Relaxed structures from a DFT study of these cases:
- tricarbonyl(1,3-cyclohexadiene)ruthenium adsorbed on a full inhibitor layer of bis(dimethylamino)dimethylsilane (bound by SiMe2(NMe2)2 → SiC6H17N2* + ½ H2; 1.9 per nm²) on bare Ru(0001)
- the reaction Ru(chd)(CO)3 → Ru(chd)(CO)2* + CO* (Ru(chd)(CO)3 = tricarbonyl(1,3-cyclohexadiene)ruthenium) at a full inhibitor layer of bis(dimethylamino)dimethylsilane (bound by SiMe2(NMe2)2 → SiC6H17N2* + ½ H2; 1.9 per nm²) on bare Ru(0001)
- the reaction Ru(chd)(CO)3 → Ru(chd)(CO)3* (between the inhibitors; Ru(chd)(CO)3 = tricarbonyl(1,3-cyclohexadiene)ruthenium) at a full inhibitor layer of bis(dimethylamino)dimethylsilane (bound by SiMe2(NMe2)2 → SiC6H17N2* + ½ H2; 1.9 per nm²) on bare Ru(0001)
- the reaction Ru(chd)(CO)3 → C9H7O3Ru* + H* (by C-H scission; Ru(chd)(CO)3 = tricarbonyl(1,3-cyclohexadiene)ruthenium) at a full inhibitor layer of bis(dimethylamino)dimethylsilane (bound by SiMe2(NMe2)2 → SiC6H17N2* + ½ H2; 1.9 per nm²) on bare Ru(0001)
- the reaction [C6H17N2Si]* + Ru(chd)(CO)3 → [C6H17N2Si]Ru(chd)(CO)2* + CO (Ru(chd)(CO)3 = tricarbonyl(1,3-cyclohexadiene)ruthenium) at a full inhibitor layer of bis(dimethylamino)dimethylsilane (bound by SiMe2(NMe2)2 → SiC6H17N2* + ½ H2; 1.9 per nm²) on bare Ru(0001)
- tricarbonyl(1,3-cyclohexadiene)ruthenium adsorbed on a full inhibitor layer of bis(dimethylamino)dimethylsilane (bound by SiMe2(NMe2)2 → SiC6H17N2* + ½ H2; 1.9 per nm²), less one molecule per cell, on bare Ru(0001)
- the reaction Ru(chd)(CO)3 → Ru(chd)(CO)2* + CO* (Ru(chd)(CO)3 = tricarbonyl(1,3-cyclohexadiene)ruthenium) at a full inhibitor layer of bis(dimethylamino)dimethylsilane (bound by SiMe2(NMe2)2 → SiC6H17N2* + ½ H2; 1.9 per nm²), less one molecule per cell, on bare Ru(0001)

They can include metastable forms and reference structures, such as a clean host or a free molecule. Learned potentials proposed many of the starting structures, and made any amorphous part.

A slab (C27H59N6O3Ru101Si3), relaxed in r2SCAN+rVV10 with the first 50 atoms held:
199
Lattice="13.485 0 0 -6.7425 11.6784 0 0 0 30" pbc="T T F"
Ru 0 1.557 6
Ru 2.697 1.557 6
Ru 5.394 1.557 6
Ru 8.091 1.557 6
Ru 10.788 1.557 6
Ru -1.349 3.893 6
Ru 1.348 3.893 6
Ru 4.045 3.893 6
Ru 6.742 3.893 6
Ru 9.439 3.893 6
Ru -2.697 6.229 6
Ru 0 6.229 6
Ru 2.697 6.229 6
Ru 5.394 6.229 6
Ru 8.091 6.229 6
Ru -4.046 8.564 6
Ru -1.349 8.564 6
Ru 1.348 8.564 6
Ru 4.045 8.564 6
Ru 6.742 8.564 6
Ru -5.394 10.9 6
Ru -2.697 10.9 6
Ru 0 10.9 6
Ru 2.697 10.9 6
Ru 5.394 10.9 6
Ru 1.348 0.779 8.126
Ru 4.045 0.779 8.126
Ru 6.742 0.779 8.126
Ru 9.439 0.779 8.126
Ru 12.136 0.779 8.126
Ru 0 3.114 8.126
Ru 2.697 3.114 8.126
Ru 5.394 3.114 8.126
Ru 8.091 3.114 8.126
Ru 10.788 3.114 8.126
Ru -1.349 5.45 8.126
Ru 1.348 5.45 8.126
Ru 4.045 5.45 8.126
Ru 6.742 5.45 8.126
Ru 9.439 5.45 8.126
Ru -2.697 7.786 8.126
Ru 0 7.786 8.126
Ru 2.697 7.786 8.126
Ru 5.394 7.786 8.126
Ru 8.091 7.786 8.126
Ru -4.046 10.121 8.126
Ru -1.349 10.121 8.126
Ru 1.348 10.121 8.126
Ru 4.045 10.121 8.126
Ru 6.742 10.121 8.126
Ru 2.692 1.556 10.248
Ru 8.086 1.554 10.24
Ru 2.705 6.221 10.249
Ru 8.086 6.225 10.249
Ru -1.35 8.583 10.212
Ru -5.398 10.907 10.238
Ru 2.699 10.901 10.245
Ru 5.393 10.903 10.247
Ru -0.009 1.561 10.271
Ru 5.395 1.56 10.251
Ru 10.801 1.559 10.254
Ru -1.342 3.88 10.253
Ru 1.347 3.888 10.259
Ru 4.059 3.891 10.259
Ru 6.731 3.901 10.274
Ru 9.444 3.89 10.253
Ru -2.703 6.226 10.252
Ru 0.003 6.231 10.251
Ru 5.398 6.219 10.252
Ru -4.049 8.564 10.251
Ru 1.347 8.562 10.26
Ru 4.042 8.566 10.256
Ru 6.742 8.568 10.251
Ru -2.682 10.901 10.255
Ru -0.013 10.896 10.255
Ru 4.043 0.746 12.291
Ru 6.744 0.736 12.288
Ru 1.393 0.77 12.285
Ru 9.399 0.767 12.267
Ru 2.686 3.091 12.274
Ru 8.101 3.104 12.268
Ru 10.742 3.12 12.35
Ru -1.355 5.44 12.275
Ru 1.353 5.474 12.273
Ru 9.442 5.467 12.281
Ru -2.718 7.787 12.319
Ru -0.005 7.786 12.317
Ru 2.685 7.795 12.294
Ru 5.381 7.826 12.274
Ru 8.112 7.82 12.278
Ru -4.088 10.148 12.289
Ru 1.384 10.136 12.308
Ru 4.031 10.084 12.286
Ru 6.762 10.098 12.284
Ru 12.135 0.736 12.371
Ru 0.024 3.131 12.402
Ru 5.412 3.089 12.379
Ru 4.017 5.463 12.353
Ru 6.772 5.493 12.384
Ru -1.351 10.115 12.414
C -1.418 8.64 13.979
H -0.562 7.837 14.106
H -2.382 7.971 14.127
C 10.462 3.075 14.488
C 3.85 5.559 14.502
N 12.094 0.596 14.638
H -1.278 5.076 14.586
H 5.632 7.571 14.601
H 9.972 0.378 14.74
H 3.424 2.744 14.703
H 7.588 2.691 14.719
N 5.5 3.06 14.652
N -0.118 3.286 14.714
N 6.772 5.752 14.662
H 7.395 7.771 14.703
H 1.571 10.112 14.665
H 4.146 10.538 14.737
H 0.695 0.206 14.789
H 4.402 1.277 14.826
H 9.577 2.515 14.805
H 0.473 5.311 14.781
H 3.776 6.598 14.844
H 6.402 10.465 14.838
H 6.562 1.271 14.866
H 10.36 4.087 14.889
H 2.943 5.064 14.858
H 8.848 6.003 14.856
C 6.548 7.163 15.049
H -3.643 10.289 14.973
H 1.47 1.938 15.086
C 4.321 2.324 15.144
H 8.298 4.346 15.099
C -0.377 4.692 15.087
C 4.138 11.573 15.112
C 6.666 2.322 15.165
Si 11.945 2.302 15.181
H 1.864 3.648 15.235
Si 5.35 4.782 15.176
H 1.49 7.642 15.2
C 6.492 11.507 15.176
C 8.053 5.381 15.291
C 1.102 2.899 15.438
C 1.223 10.292 15.709
H 0.653 11.22 15.712
Si -1.24 9.1 15.8
H 2.982 0.037 16
C -3.425 10.671 15.977
H 6.473 7.265 16.141
H 4.254 2.349 16.243
H -0.513 4.798 16.174
C 1.222 7.967 16.22
N 0.438 9.194 16.221
H 4.112 11.54 16.21
H 6.734 2.371 16.261
H 2.122 10.418 16.323
N -2.003 10.585 16.263
H 6.5 11.514 16.276
H 8.024 5.556 16.375
H -1.686 6.703 16.443
H 0.938 2.867 16.524
H 0.681 7.157 16.715
H -3.089 7.729 16.672
H -4.039 10.114 16.707
C -2.001 7.691 16.782
H 2.16 8.134 16.762
C 11.926 2.244 17.07
C 5.388 4.762 17.066
H 10.946 1.895 17.402
H 5.368 5.79 17.438
O 4.871 8.995 17.355
H -0.805 1.602 17.531
H -1.434 3.247 17.489
H 4.492 4.273 17.457
H 6.257 4.267 17.506
H 4.787 0.515 17.613
C -1.688 11.13 17.573
H -1.771 7.778 17.849
H -0.62 11.043 17.775
O 8.49 0.943 18.084
C 4.314 9.607 18.149
H -2.236 10.624 18.387
C 9.096 0.125 18.614
H 2.643 7.132 18.67
H 0.978 8.977 18.761
C 1.746 8.879 19.525
Ru 3.338 10.454 19.553
C 2.376 7.508 19.659
H 4.496 7.201 20.036
C 11.392 0.04 20.132
H 1.624 6.814 20.054
O 12.2 0.767 20.497
C 3.61 7.544 20.574
C 1.613 9.703 20.686
H 0.764 10.353 20.855
C 3.856 8.943 21.098
H 3.483 6.86 21.421
C 2.746 9.737 21.538
H 4.786 9.077 21.642
H 2.79 10.404 22.391

A slab (C27H59N6O3Ru101Si3), relaxed in r2SCAN+rVV10 with the first 50 atoms held:
199
Lattice="13.485 0 0 -6.7425 11.6784 0 0 0 30" pbc="T T F"
Ru 0 1.557 6
Ru 2.697 1.557 6
Ru 5.394 1.557 6
Ru 8.091 1.557 6
Ru 10.788 1.557 6
Ru -1.349 3.893 6
Ru 1.348 3.893 6
Ru 4.045 3.893 6
Ru 6.742 3.893 6
Ru 9.439 3.893 6
Ru -2.697 6.229 6
Ru 0 6.229 6
Ru 2.697 6.229 6
Ru 5.394 6.229 6
Ru 8.091 6.229 6
Ru -4.046 8.564 6
Ru -1.349 8.564 6
Ru 1.348 8.564 6
Ru 4.045 8.564 6
Ru 6.742 8.564 6
Ru -5.394 10.9 6
Ru -2.697 10.9 6
Ru 0 10.9 6
Ru 2.697 10.9 6
Ru 5.394 10.9 6
Ru 1.348 0.779 8.126
Ru 4.045 0.779 8.126
Ru 6.742 0.779 8.126
Ru 9.439 0.779 8.126
Ru 12.136 0.779 8.126
Ru 0 3.114 8.126
Ru 2.697 3.114 8.126
Ru 5.394 3.114 8.126
Ru 8.091 3.114 8.126
Ru 10.788 3.114 8.126
Ru -1.349 5.45 8.126
Ru 1.348 5.45 8.126
Ru 4.045 5.45 8.126
Ru 6.742 5.45 8.126
Ru 9.439 5.45 8.126
Ru -2.697 7.786 8.126
Ru 0 7.786 8.126
Ru 2.697 7.786 8.126
Ru 5.394 7.786 8.126
Ru 8.091 7.786 8.126
Ru -4.046 10.121 8.126
Ru -1.349 10.121 8.126
Ru 1.348 10.121 8.126
Ru 4.045 10.121 8.126
Ru 6.742 10.121 8.126
Ru 2.692 1.556 10.249
Ru 8.087 1.554 10.239
Ru 2.705 6.221 10.25
Ru 8.086 6.225 10.249
Ru -1.35 8.584 10.213
Ru -5.398 10.907 10.238
Ru 2.698 10.9 10.245
Ru 5.393 10.903 10.246
Ru -0.009 1.561 10.271
Ru 5.394 1.561 10.25
Ru 10.801 1.559 10.253
Ru -1.342 3.88 10.253
Ru 1.346 3.888 10.258
Ru 4.058 3.891 10.26
Ru 6.73 3.901 10.273
Ru 9.443 3.89 10.254
Ru -2.702 6.226 10.253
Ru 0.003 6.232 10.253
Ru 5.398 6.219 10.252
Ru -4.048 8.564 10.251
Ru 1.347 8.561 10.26
Ru 4.042 8.566 10.258
Ru 6.743 8.568 10.251
Ru -2.682 10.901 10.254
Ru -0.014 10.895 10.252
Ru 6.745 0.73 12.286
Ru 1.393 0.772 12.283
Ru 4.043 0.751 12.292
Ru 9.399 0.762 12.267
Ru 2.686 3.088 12.275
Ru 8.101 3.106 12.267
Ru 10.741 3.119 12.349
Ru -1.356 5.44 12.276
Ru 1.353 5.474 12.274
Ru 9.442 5.468 12.281
Ru -2.713 7.787 12.32
Ru 0.001 7.788 12.322
Ru 2.682 7.798 12.296
Ru 5.382 7.825 12.276
Ru 8.115 7.82 12.277
Ru -4.087 10.146 12.288
Ru 1.383 10.135 12.304
Ru 4.026 10.086 12.288
Ru 6.762 10.098 12.283
Ru 12.132 0.735 12.371
Ru 0.023 3.129 12.401
Ru 5.405 3.088 12.378
Ru 4.016 5.461 12.353
Ru 6.773 5.493 12.383
Ru -1.346 10.115 12.417
C -1.403 8.643 13.983
H -0.523 7.866 14.122
H -2.353 7.951 14.122
C 10.461 3.071 14.486
C 3.84 5.532 14.502
H 5.568 7.556 14.548
N 12.1 0.595 14.636
H 7.629 2.813 14.633
N 5.527 3.058 14.648
H -1.275 5.08 14.574
H 0.705 0.211 14.735
N -0.118 3.286 14.708
N 6.757 5.768 14.659
H 7.325 7.805 14.697
H 4.159 10.531 14.731
H 9.983 0.366 14.781
H 6.699 1.329 14.796
H 9.579 2.505 14.802
H 3.466 2.646 14.808
H 0.477 5.313 14.779
H -3.635 10.242 14.821
H 6.416 10.47 14.847
H 4.519 1.227 14.862
H 10.355 4.082 14.889
H 2.944 5.014 14.852
H 8.824 6.087 14.863
H 3.739 6.565 14.856
C 6.485 7.177 15.022
H 1.627 10.316 14.982
H 1.439 1.914 15.136
C 6.747 2.38 15.106
H 8.325 4.42 15.149
C -0.376 4.693 15.079
C 4.156 11.557 15.126
C 4.406 2.266 15.194
Si 11.947 2.301 15.178
H 1.885 3.615 15.155
Si 5.349 4.775 15.173
C 6.514 11.52 15.158
C 8.045 5.452 15.307
C 1.107 2.905 15.428
H 1.694 7.846 15.464
H 2.906 0.007 15.814
Si -1.277 9.095 15.815
C -3.507 10.639 15.835
H 0.461 11.304 15.878
C 1.119 10.438 15.957
H 6.37 7.288 16.109
H 6.855 2.423 16.201
H -0.515 4.797 16.165
H 4.155 11.499 16.223
H 4.4 2.282 16.293
N 0.359 9.263 16.324
N -2.122 10.544 16.252
H 6.555 11.554 16.255
H 8.001 5.654 16.386
H -1.667 6.674 16.427
C 1.212 8.091 16.426
H 0.967 2.948 16.516
H -4.196 10.095 16.508
H -3.121 7.645 16.558
C -2.041 7.649 16.746
H 1.888 10.644 16.715
H 0.639 7.221 16.753
C 11.923 2.247 17.067
C 5.401 4.756 17.062
H 2.008 8.267 17.161
H 10.965 1.843 17.406
H 5.349 5.785 17.43
O 5.115 9.174 17.399
H -0.771 1.651 17.526
H -1.491 3.258 17.478
H 4.523 4.242 17.461
H 6.289 4.292 17.5
H 4.525 0.443 17.635
C -1.928 11.065 17.593
H -1.884 7.739 17.825
H -0.883 10.975 17.891
H 7.49 7.084 18.137
O 1.761 0.851 18.215
C 5.825 9.629 18.177
H -2.543 10.537 18.346
H -4.228 8.806 18.412
C -5.539 11.654 18.705
C 7.851 7.274 19.15
C -4.965 8.63 19.189
H 8.6 6.499 19.354
Ru 7.001 10.222 19.557
H 5.761 6.942 19.656
C 6.696 7.196 20.159
C -4.72 9.263 20.449
C 5.816 11.451 20.42
H -3.833 9.851 20.653
O 11.823 0.474 20.95
H 6.875 6.398 20.889
C 6.529 8.509 20.895
C 7.692 9.202 21.37
H 5.64 8.585 21.514
H 7.724 9.735 22.312

A slab (C27H59N6O3Ru101Si3), relaxed in r2SCAN+rVV10 with the first 50 atoms held:
199
Lattice="13.485 0 0 -6.7425 11.6784 0 0 0 30" pbc="T T F"
Ru 0 1.557 6
Ru 2.697 1.557 6
Ru 5.394 1.557 6
Ru 8.091 1.557 6
Ru 10.788 1.557 6
Ru -1.349 3.893 6
Ru 1.348 3.893 6
Ru 4.045 3.893 6
Ru 6.742 3.893 6
Ru 9.439 3.893 6
Ru -2.697 6.229 6
Ru 0 6.229 6
Ru 2.697 6.229 6
Ru 5.394 6.229 6
Ru 8.091 6.229 6
Ru -4.046 8.564 6
Ru -1.349 8.564 6
Ru 1.348 8.564 6
Ru 4.045 8.564 6
Ru 6.742 8.564 6
Ru -5.394 10.9 6
Ru -2.697 10.9 6
Ru 0 10.9 6
Ru 2.697 10.9 6
Ru 5.394 10.9 6
Ru 1.348 0.779 8.126
Ru 4.045 0.779 8.126
Ru 6.742 0.779 8.126
Ru 9.439 0.779 8.126
Ru 12.136 0.779 8.126
Ru 0 3.114 8.126
Ru 2.697 3.114 8.126
Ru 5.394 3.114 8.126
Ru 8.091 3.114 8.126
Ru 10.788 3.114 8.126
Ru -1.349 5.45 8.126
Ru 1.348 5.45 8.126
Ru 4.045 5.45 8.126
Ru 6.742 5.45 8.126
Ru 9.439 5.45 8.126
Ru -2.697 7.786 8.126
Ru 0 7.786 8.126
Ru 2.697 7.786 8.126
Ru 5.394 7.786 8.126
Ru 8.091 7.786 8.126
Ru -4.046 10.121 8.126
Ru -1.349 10.121 8.126
Ru 1.348 10.121 8.126
Ru 4.045 10.121 8.126
Ru 6.742 10.121 8.126
Ru 10.808 1.545 10.247
Ru 2.696 1.564 10.248
Ru 5.387 1.55 10.249
Ru 8.074 1.561 10.222
Ru -1.349 3.868 10.233
Ru 6.736 3.906 10.246
Ru 9.445 3.886 10.238
Ru 0.002 6.217 10.239
Ru 8.098 6.232 10.238
Ru -1.353 8.58 10.248
Ru 6.741 8.562 10.224
Ru -2.701 10.901 10.246
Ru 5.404 10.919 10.229
Ru -0.005 1.563 10.29
Ru 1.336 3.893 10.262
Ru 4.057 3.894 10.26
Ru -2.686 6.222 10.257
Ru 2.703 6.226 10.265
Ru 5.396 6.22 10.262
Ru -4.043 8.573 10.269
Ru 1.348 8.569 10.256
Ru 4.048 8.57 10.253
Ru -5.402 10.899 10.253
Ru -0.026 10.886 10.268
Ru 2.682 10.9 10.258
Ru 8.116 3.121 12.239
Ru 1.391 0.791 12.334
Ru 4.055 0.765 12.275
Ru 6.744 0.76 12.262
Ru 9.37 0.821 12.306
Ru 2.69 3.105 12.269
Ru 5.431 3.087 12.347
Ru 10.78 3.148 12.275
Ru 1.375 5.444 12.271
Ru -1.359 5.473 12.32
Ru 6.81 5.481 12.347
Ru 9.457 5.451 12.274
Ru -0.005 7.737 12.286
Ru -2.704 7.778 12.294
Ru 2.687 7.768 12.322
Ru 5.425 7.797 12.281
Ru 8.121 7.8 12.267
Ru -4.024 10.108 12.295
Ru 1.307 10.122 12.288
Ru -0.035 3.192 12.412
Ru 4.052 5.433 12.354
Ru 3.99 10.128 12.373
Ru 6.751 10.075 12.411
Ru 12.119 0.77 12.503
Ru -1.344 10.134 12.452
C 10.772 0.537 13.972
C -6.465 11.251 13.958
C -1.037 6.583 14.111
C 3.948 9.167 14.064
H -0.154 7.273 14.25
O 1.228 0.186 14.486
O 9.781 1.106 14.461
C 4.157 5.469 14.503
H -1.897 7.146 14.521
O 3.226 8.281 14.506
H 7.715 2.466 14.565
N 5.64 2.967 14.574
H 1.913 4.105 14.612
N 7.049 5.576 14.578
H 7.764 7.564 14.59
C -0.724 10.085 14.571
H 6.602 1.111 14.73
H 4.352 1.294 14.742
H 3.548 2.879 14.748
H 9.136 5.755 14.657
H 6.003 7.431 14.744
H 0.006 9.267 14.679
Ru 5.151 10.683 14.731
N -0.115 3.605 14.752
H 8.56 4.093 14.805
H 4.115 6.504 14.835
H -0.145 10.994 14.783
H 1.571 2.378 14.864
H 1.715 6.38 14.943
H -4.144 9.772 14.899
C 6.777 2.151 15.025
H 3.29 4.998 14.954
C 6.948 6.973 15.035
C 4.414 2.33 15.097
C 1.286 3.392 15.146
C 8.344 5.119 15.088
H -0.459 1.594 15.193
H 11.567 2.588 15.194
Si 5.624 4.663 15.154
H -3.537 8.156 15.217
Si -0.749 5.231 15.376
C -0.867 2.559 15.464
C -3.604 9.163 15.633
H 10.467 4.291 15.765
C 1.495 6.612 15.992
H 1.275 7.681 16.025
Si -1.924 9.889 16.004
H 6.885 2.173 16.117
H 7.06 7.027 16.126
H 2.707 11.089 16.143
H 4.419 2.299 16.192
H 1.444 3.511 16.226
H 8.39 5.223 16.18
C -2.321 4.912 16.319
H 7.047 9.227 16.315
C 3.678 10.681 16.413
H -4.336 11.536 16.428
N 0.41 5.8 16.509
H -2.786 5.877 16.524
H -4.22 9.124 16.535
C 6.061 9.643 16.492
H -0.763 2.684 16.553
H 2.417 6.43 16.553
H 4.981 7.796 16.63
C 4.722 11.618 16.65
H 11.296 1.006 16.682
C 6.018 11.052 16.707
H 2.921 8.727 16.833
N -2.27 11.426 16.783
H -6.579 11.669 16.765
H 0.75 9.624 16.949
C 5.742 4.604 17.033
C 3.129 0.085 17.209
C 5.057 8.742 17.169
N -1.176 8.81 17.167
C 3.678 9.405 17.215
H 6.471 0.089 17.347
H -2.136 4.423 17.277
H 3.059 1.164 17.413
H 6.595 4.04 17.419
H 5.809 5.618 17.436
H 4.835 4.162 17.454
C 5.456 0.275 17.704
C 0.139 9.112 17.696
H 5.34 1.362 17.819
H -2.96 7.886 17.797
C 0.593 5.338 17.864
H 1.505 4.727 17.974
H 0.662 8.195 17.982
H -3.918 11.249 18.139
H -0.253 4.73 18.187
C -1.982 8.167 18.186
H 5.411 8.492 18.179
H 3.392 9.651 18.246
H -1.49 7.25 18.533
H 0.684 6.171 18.571
H 0.098 9.749 18.595
H -1.373 11.521 18.715
H -2.142 8.808 19.071

A slab (C18H51N6Ru100Si3), relaxed in r2SCAN+rVV10 with the first 50 atoms held:
178
Lattice="13.485 0 0 -6.7425 11.6784 0 0 0 25" pbc="T T F"
Ru 0 1.557 6
Ru 2.697 1.557 6
Ru 5.394 1.557 6
Ru 8.091 1.557 6
Ru 10.788 1.557 6
Ru -1.349 3.893 6
Ru 1.348 3.893 6
Ru 4.045 3.893 6
Ru 6.742 3.893 6
Ru 9.439 3.893 6
Ru -2.697 6.229 6
Ru 0 6.229 6
Ru 2.697 6.229 6
Ru 5.394 6.229 6
Ru 8.091 6.229 6
Ru -4.046 8.564 6
Ru -1.349 8.564 6
Ru 1.348 8.564 6
Ru 4.045 8.564 6
Ru 6.742 8.564 6
Ru -5.394 10.9 6
Ru -2.697 10.9 6
Ru 0 10.9 6
Ru 2.697 10.9 6
Ru 5.394 10.9 6
Ru 1.348 0.779 8.126
Ru 4.045 0.779 8.126
Ru 6.742 0.779 8.126
Ru 9.439 0.779 8.126
Ru 12.136 0.779 8.126
Ru 0 3.114 8.126
Ru 2.697 3.114 8.126
Ru 5.394 3.114 8.126
Ru 8.091 3.114 8.126
Ru 10.788 3.114 8.126
Ru -1.349 5.45 8.126
Ru 1.348 5.45 8.126
Ru 4.045 5.45 8.126
Ru 6.742 5.45 8.126
Ru 9.439 5.45 8.126
Ru -2.697 7.786 8.126
Ru 0 7.786 8.126
Ru 2.697 7.786 8.126
Ru 5.394 7.786 8.126
Ru 8.091 7.786 8.126
Ru -4.046 10.121 8.126
Ru -1.349 10.121 8.126
Ru 1.348 10.121 8.126
Ru 4.045 10.121 8.126
Ru 6.742 10.121 8.126
Ru 8.087 1.556 10.243
Ru 10.788 1.56 10.242
Ru -2.702 6.219 10.241
Ru -0.016 6.219 10.238
Ru -4.046 8.566 10.249
Ru -1.345 8.566 10.241
Ru 6.742 8.571 10.229
Ru -5.395 10.898 10.248
Ru -2.677 10.893 10.228
Ru 0 10.902 10.248
Ru 2.698 10.901 10.249
Ru 0.003 1.558 10.254
Ru 2.702 1.558 10.257
Ru 5.396 1.564 10.278
Ru -1.345 3.889 10.252
Ru 1.345 3.881 10.261
Ru 4.056 3.893 10.267
Ru 6.734 3.905 10.277
Ru 9.436 3.893 10.253
Ru 2.709 6.226 10.251
Ru 5.396 6.218 10.253
Ru 8.087 6.224 10.253
Ru 1.348 8.564 10.259
Ru 4.035 8.568 10.253
Ru 5.391 10.899 10.252
Ru 4.038 0.748 12.325
Ru 12.128 0.739 12.294
Ru 1.341 0.763 12.282
Ru 6.782 0.766 12.282
Ru 9.442 0.774 12.29
Ru 2.707 3.08 12.284
Ru 8.129 3.103 12.294
Ru 10.757 3.114 12.279
Ru 1.316 5.473 12.291
Ru 4.009 5.455 12.343
Ru 9.465 5.464 12.288
Ru -2.714 7.752 12.279
Ru 0.001 7.801 12.293
Ru 2.684 7.818 12.291
Ru 5.387 7.827 12.281
Ru 8.128 7.812 12.262
Ru -4.043 10.107 12.326
Ru 1.353 10.126 12.305
Ru 4.027 10.135 12.301
Ru 6.743 10.128 12.284
Ru -0.018 3.052 12.396
Ru 5.414 3.108 12.404
Ru -1.319 5.451 12.358
Ru 6.769 5.518 12.376
Ru -1.353 10.103 12.375
C -2.596 10.657 14.038
H 0.996 5.538 14.206
C -0.129 5.755 14.155
H -3.676 10.242 14.181
H 4.014 0.077 14.271
H 5.215 7.575 14.314
H 7.853 3.385 14.442
C 3.787 5.42 14.482
H -0.213 6.774 14.563
H 6.935 8.097 14.555
H 12.752 0.836 14.706
N -0.186 2.88 14.711
N 5.747 3.21 14.706
H 10.366 4.177 14.745
N 6.653 5.998 14.651
H 1.485 1.598 14.816
H 7.261 1.747 14.766
H 11.377 1.961 14.768
H 3.018 4.703 14.779
H 3.465 6.394 14.872
H 8.664 6.561 14.866
C 6.166 7.379 14.858
C 7.123 2.797 15.025
H 1.858 3.316 15.005
H -2.53 7.533 15.025
H 1.538 10.495 15.027
C 12.392 1.789 15.127
H 0.165 11.591 15.103
H 5.092 1.276 15.187
H 3.815 2.496 15.216
Si 5.366 4.891 15.201
C 1.137 2.539 15.26
Si -0.748 4.494 15.361
H 8.327 4.921 15.405
C 7.935 5.928 15.381
C 4.857 2.3 15.461
Si -1.925 9.885 15.642
C 0.669 10.787 15.64
C 10.907 4.403 15.671
H 1.24 8.191 15.719
C -2.754 8.226 15.846
N -0.232 9.68 15.83
H 5.925 7.571 15.915
H -3.837 8.379 15.853
H -2.909 5.384 16.018
H -4.253 11.484 15.969
H 7.359 2.928 16.093
H 12.379 1.683 16.223
H 1.63 5.857 16.229
H 1.099 2.428 16.353
H 10.628 3.658 16.42
H 7.816 6.287 16.412
C 0.436 8.531 16.39
H 5.012 2.396 16.543
H -0.251 7.701 16.547
H 1.052 11.187 16.596
H -2.478 7.75 16.792
N -0.038 4.782 16.922
N -2.418 11.005 16.88
C -3.758 11.546 16.94
C 5.413 4.938 17.085
C 1.29 5.323 17.113
H 2.999 0.926 17.241
H 2.03 4.538 17.34
H 5.379 5.974 17.431
H 0.902 8.772 17.36
H 4.535 4.44 17.503
H 6.301 4.476 17.525
H -4.389 11.014 17.671
H -1.519 3.755 18.016
H 1.298 6.029 17.955
C -0.513 4.15 18.139
H -0.751 10.645 18.091
C -1.752 11.068 18.163
H 5.082 0.431 18.504
H 0.142 3.322 18.454
H -2.3 10.519 18.946
H -0.534 4.874 18.964
